Relaxed structures: In0.0625Ga0.9375P/GaP0.5Sb0.5 on GaAs(001)

Each layer is strained to the substrate's lattice, and an alloy is one quasirandom cell.

A superlattice of the two layers (Ga46In2P38Sb10), relaxed in r2SCAN:
96
Lattice="7.9917 0 0 0 7.9917 0 0 0 33.4561" pbc="T T T"
Ga 7.99 3.989 0.527
In 7.964 0.006 0.562
Ga 3.992 3.882 0.625
Ga 4.023 0.112 0.671
P 1.976 3.975 1.921
P 6.011 3.978 1.923
P 2.067 0.023 2.002
P 5.924 0.025 2.051
Ga 1.986 2.012 3.308
Ga 6.002 2.026 3.322
Ga 2.012 5.982 3.268
Ga 5.977 5.974 3.283
P 0.001 2.004 4.641
P 3.991 2.017 4.621
P 0.001 5.993 4.594
P 3.991 5.98 4.613
Ga 3.994 0.001 5.936
Ga 0.001 4.007 5.944
Ga 3.992 4 5.935
Ga 7.99 7.986 5.944
P 2.012 4.002 7.248
P 5.977 4.002 7.251
P 1.998 7.99 7.274
P 5.99 7.99 7.275
Ga 2.011 2.02 8.58
Ga 5.978 2.017 8.586
Ga 2.012 5.977 8.585
Ga 5.976 5.979 8.592
P 3.99 2.001 9.942
P 0.003 2.095 9.866
P 0.002 5.901 9.869
P 3.989 5.992 9.941
In 0.017 0.003 11.283
Ga 0 3.997 11.282
Ga 3.994 4 11.282
Ga 3.986 7.989 11.276
P 2.003 3.999 12.629
P 5.987 4 12.621
P 2.103 7.989 12.715
P 5.895 7.989 12.658
Ga 5.955 1.989 13.943
Ga 2.034 2.018 13.986
Ga 2.02 5.974 14.007
Ga 5.976 6.004 13.963
P 7.968 1.977 15.235
P 4.018 2.004 15.336
P 4.021 5.99 15.337
P 7.972 6.006 15.288
Ga 7.886 3.959 16.544
Ga 7.983 0.028 16.628
Ga 4.12 3.999 16.636
Ga 4.003 7.991 16.682
P 1.971 0.029 18
P 6.016 0.012 17.991
P 6.034 3.972 18.011
Sb 1.975 3.986 18.083
Ga 6.09 5.998 19.294
Ga 6.011 1.976 19.379
Ga 1.993 1.836 19.537
Ga 1.862 6.176 19.453
P 4.048 1.914 20.794
P 7.95 1.947 20.795
P 7.925 6.052 20.793
Sb 4.025 6.024 20.881
Ga 7.976 3.999 22.043
Ga 7.867 0.009 22.204
Ga 3.993 3.784 22.21
Ga 4.16 0.162 22.378
P 6.069 0.079 23.743
Sb 1.964 0.047 23.782
Sb 1.935 3.916 23.762
Sb 6.038 3.959 23.765
Ga 6.007 6.184 25.128
Ga 6.143 1.846 25.309
Ga 2.016 5.972 25.311
Ga 1.806 1.983 25.495
Sb 4.032 1.94 26.849
Sb 7.942 6.028 26.846
P 7.909 1.92 26.881
Sb 4.073 6.071 26.854
Ga 7.825 3.829 28.248
Ga 7.98 0.126 28.438
Ga 4.21 3.999 28.369
Ga 3.988 0.018 28.593
Sb 1.99 3.964 29.707
P 6.049 3.941 29.806
P 6.036 0.041 29.852
P 1.941 0.07 29.857
Ga 6.128 5.974 31.085
Ga 5.991 2.004 31.248
Ga 1.835 6.101 31.162
Ga 2.018 1.935 31.334
P 7.98 2.079 32.578
P 7.961 5.919 32.565
Sb 4.001 6.011 32.59
P 4.019 1.977 32.667
